Relaxed surfaces of VAl35N36 (P3m1)

Miller indices refer to the conventional cell with roughly a = 9.3 Å, c = 10.0 Å. A slab's termination, or an adsorbate's site, needn't be the most stable one. Unless it was free, the lattice is the bulk crystal's, which may come from another functional.

A (10-10) slab (70 Al, 72 N and 2 V atoms, net moment 4 μB), relaxed in r2SCAN with the first 48 atoms held:
144
Lattice="9.3409 0 0 0 9.9618 0 0 0 28.9459" pbc="T T F"
Al 0 0 12.677
Al 3.106 0.006 12.662
Al 6.235 0.006 12.662
N 0 1.901 12.677
N 3.113 1.907 12.676
N 6.228 1.907 12.676
Al 0 4.983 12.677
Al 3.11 4.979 12.675
Al 6.231 4.979 12.675
N 0 6.885 12.677
N 3.107 6.876 12.674
N 6.234 6.876 12.674
N 4.67 9.347 13.491
Al 1.556 2.492 13.576
Al 4.67 2.5 13.574
Al 7.785 2.492 13.576
N 1.555 4.391 13.575
N 4.67 4.405 13.573
N 7.786 4.391 13.575
Al 1.557 7.471 13.576
Al 4.67 7.456 13.556
Al 7.784 7.471 13.576
N 1.558 9.376 13.576
N 7.783 9.376 13.576
Al 1.54 0.006 15.375
Al 7.801 0.006 15.375
N 1.555 1.907 15.374
N 7.786 1.907 15.374
N 4.67 1.956 15.374
Al 1.553 4.979 15.372
Al 4.67 4.987 15.374
Al 7.788 4.979 15.372
N 1.551 6.876 15.369
N 4.67 6.912 15.374
N 7.79 6.876 15.369
V 4.67 9.904 15.374
Al 0 2.493 16.275
Al 3.112 2.5 16.274
Al 6.229 2.5 16.274
N 0 4.392 16.274
N 3.111 4.405 16.274
N 6.23 4.405 16.274
Al 0 7.472 16.271
Al 3.096 7.456 16.283
Al 6.245 7.456 16.283
N 3.04 9.347 16.315
N 6.301 9.347 16.315
N 0 9.372 16.273
V 0 0.044 7.313
N 3.115 1.877 7.347
N 6.226 1.877 7.347
N 3.117 6.833 7.348
N 6.224 6.833 7.348
N 0 1.819 7.376
N 0 6.889 7.355
Al 3.125 0.122 7.538
Al 6.216 0.122 7.538
Al 3.114 5.087 7.548
Al 6.227 5.087 7.548
Al 0 5.139 7.558
Al 1.575 2.447 8.138
Al 7.766 2.447 8.138
Al 4.67 2.457 8.116
Al 1.575 7.444 8.112
Al 4.67 7.432 8.105
Al 7.766 7.444 8.112
N 1.544 4.353 8.173
N 4.67 4.353 8.189
N 7.797 4.353 8.173
N 1.599 9.336 8.194
N 4.67 9.337 8.173
N 7.742 9.336 8.194
Al 1.541 0.015 9.998
Al 4.67 0.002 10.021
Al 7.8 0.015 9.998
N 1.553 1.908 9.991
N 4.67 1.894 9.988
N 7.788 1.908 9.991
Al 1.556 4.992 10.024
Al 4.67 4.998 10.025
Al 7.785 4.992 10.024
N 1.556 6.877 9.987
N 4.67 6.885 9.991
N 7.785 6.877 9.987
Al 0 2.482 10.875
Al 3.116 2.476 10.868
Al 6.225 2.476 10.868
N 0 4.388 10.88
N 3.114 4.384 10.875
N 6.227 4.384 10.875
Al 0 7.464 10.867
Al 3.11 7.467 10.867
Al 6.231 7.467 10.867
N 0 9.369 10.881
N 3.102 9.373 10.868
N 6.239 9.373 10.868
N 0 1.895 18.073
N 3.111 1.899 18.074
N 6.23 1.899 18.074
Al 0 4.97 18.083
Al 3.112 4.968 18.087
Al 6.229 4.968 18.087
N 0 6.879 18.072
N 3.112 6.872 18.082
N 6.229 6.872 18.082
Al 0 9.947 18.086
Al 3.1 9.953 18.104
Al 6.241 9.953 18.104
Al 1.554 2.503 18.931
Al 4.67 2.502 18.927
Al 7.787 2.503 18.931
Al 1.555 7.484 18.934
Al 4.67 7.484 18.93
Al 7.786 7.484 18.934
N 1.555 4.39 18.963
N 4.67 4.388 18.961
N 7.786 4.39 18.963
N 1.548 9.371 18.981
N 4.67 9.373 18.962
N 7.793 9.371 18.981
N 1.555 1.873 20.774
N 4.67 1.872 20.769
N 7.786 1.873 20.774
Al 1.556 4.952 20.843
Al 4.67 4.951 20.84
Al 7.784 4.952 20.843
N 1.556 6.854 20.773
N 4.67 6.854 20.77
N 7.785 6.854 20.773
Al 4.67 9.932 20.846
Al 1.553 9.932 20.856
Al 7.788 9.932 20.856
Al 0 2.619 21.405
Al 3.114 2.616 21.401
Al 6.227 2.616 21.401
Al 0 7.596 21.41
Al 3.114 7.597 21.403
Al 6.227 7.597 21.403
N 0 4.368 21.604
N 3.114 4.366 21.599
N 6.227 4.366 21.599
N 0 9.345 21.623
N 3.115 9.346 21.605
N 6.226 9.346 21.605

A (10-10) slab (70 Al, 72 N and 2 V atoms, net moment 4 μB), relaxed in r2SCAN with the first 48 atoms held:
144
Lattice="9.3409 0 0 0 9.9618 0 0 0 28.984" pbc="T T F"
Al 1.54 0.006 12.674
Al 7.801 0.006 12.674
N 1.555 1.907 12.673
N 7.786 1.907 12.673
N 4.67 1.956 12.673
Al 1.553 4.979 12.671
Al 4.67 4.987 12.673
Al 7.788 4.979 12.671
N 1.551 6.876 12.669
N 4.67 6.912 12.673
N 7.79 6.876 12.669
V 4.67 9.904 12.673
Al 0 2.493 13.574
Al 3.112 2.5 13.573
Al 6.229 2.5 13.573
N 0 4.392 13.574
N 3.111 4.405 13.573
N 6.23 4.405 13.573
Al 0 7.472 13.571
Al 3.096 7.456 13.582
Al 6.245 7.456 13.582
N 3.04 9.347 13.615
N 6.301 9.347 13.615
N 0 9.372 13.572
Al 3.104 0.006 15.384
Al 6.237 0.006 15.384
N 0 1.9 15.369
N 3.113 1.907 15.371
N 6.228 1.907 15.371
Al 0 4.983 15.369
Al 3.113 4.979 15.374
Al 6.228 4.979 15.374
N 0 6.885 15.369
N 3.114 6.876 15.377
N 6.227 6.876 15.377
Al 0 9.959 15.369
Al 1.555 2.493 16.267
Al 4.67 2.492 16.269
Al 7.786 2.493 16.267
N 1.555 4.392 16.267
N 4.67 4.391 16.27
N 7.786 4.392 16.267
Al 1.558 7.472 16.269
Al 4.67 7.471 16.269
Al 7.783 7.472 16.269
N 1.556 9.372 16.268
N 4.67 9.376 16.268
N 7.785 9.372 16.268
N 1.555 1.879 7.34
N 4.67 1.871 7.345
N 7.786 1.879 7.34
N 1.554 6.85 7.338
N 4.67 6.855 7.345
N 7.786 6.85 7.338
Al 1.551 0.128 7.524
Al 4.67 0.12 7.537
Al 7.79 0.128 7.524
Al 1.556 5.102 7.542
Al 4.67 5.106 7.545
Al 7.785 5.102 7.542
Al 0 2.461 8.106
Al 3.113 2.46 8.1
Al 6.227 2.46 8.1
Al 0 7.439 8.099
Al 3.109 7.439 8.096
Al 6.232 7.439 8.096
N 3.104 9.342 8.15
N 6.237 9.342 8.15
N 0 4.362 8.179
N 3.114 4.361 8.173
N 6.227 4.361 8.173
N 0 9.344 8.167
Al 0 0.01 10.01
Al 3.102 0.016 9.988
Al 6.239 0.016 9.988
N 0 1.898 9.983
N 3.112 1.903 9.98
N 6.229 1.903 9.98
Al 0 4.995 10.017
Al 3.11 4.99 10.014
Al 6.231 4.99 10.014
N 0 6.883 9.981
N 3.106 6.874 9.977
N 6.235 6.874 9.977
Al 4.67 7.447 10.838
N 4.67 9.343 10.773
Al 1.556 2.478 10.862
Al 4.67 2.483 10.858
Al 7.785 2.478 10.862
N 1.555 4.385 10.873
N 4.67 4.398 10.87
N 7.786 4.385 10.873
Al 1.556 7.459 10.861
Al 7.785 7.459 10.861
N 1.557 9.37 10.871
N 7.783 9.37 10.871
N 1.555 1.9 18.067
N 4.67 1.894 18.072
N 7.786 1.9 18.067
Al 1.559 4.968 18.074
Al 4.67 4.971 18.076
Al 7.782 4.968 18.074
N 1.561 6.873 18.065
N 4.67 6.882 18.065
N 7.78 6.873 18.065
Al 4.67 9.949 18.086
Al 1.558 9.955 18.07
Al 7.783 9.955 18.07
Al 0 2.508 18.933
Al 3.111 2.5 18.926
Al 6.23 2.5 18.926
Al 0 7.473 18.913
Al 3.113 7.487 18.921
Al 6.228 7.487 18.921
N 0 9.348 18.904
N 0 4.403 18.954
N 3.115 4.387 18.953
N 6.226 4.387 18.953
N 3.107 9.377 18.969
N 6.234 9.377 18.969
N 3.128 6.851 20.749
N 6.213 6.851 20.749
N 0 1.939 20.777
N 3.105 1.879 20.776
N 6.236 1.879 20.776
Al 0 4.966 20.828
Al 3.124 4.955 20.825
Al 6.217 4.955 20.825
N 0 6.885 20.766
V 0 9.872 20.867
Al 3.118 9.937 20.858
Al 6.223 9.937 20.858
Al 4.67 2.613 21.402
Al 1.557 2.653 21.406
Al 7.784 2.653 21.406
Al 1.58 7.556 21.427
Al 4.67 7.604 21.393
Al 7.761 7.556 21.427
N 1.562 4.408 21.599
N 4.67 4.362 21.594
N 7.779 4.408 21.599
N 4.67 9.35 21.603
N 1.618 9.307 21.707
N 7.723 9.307 21.707
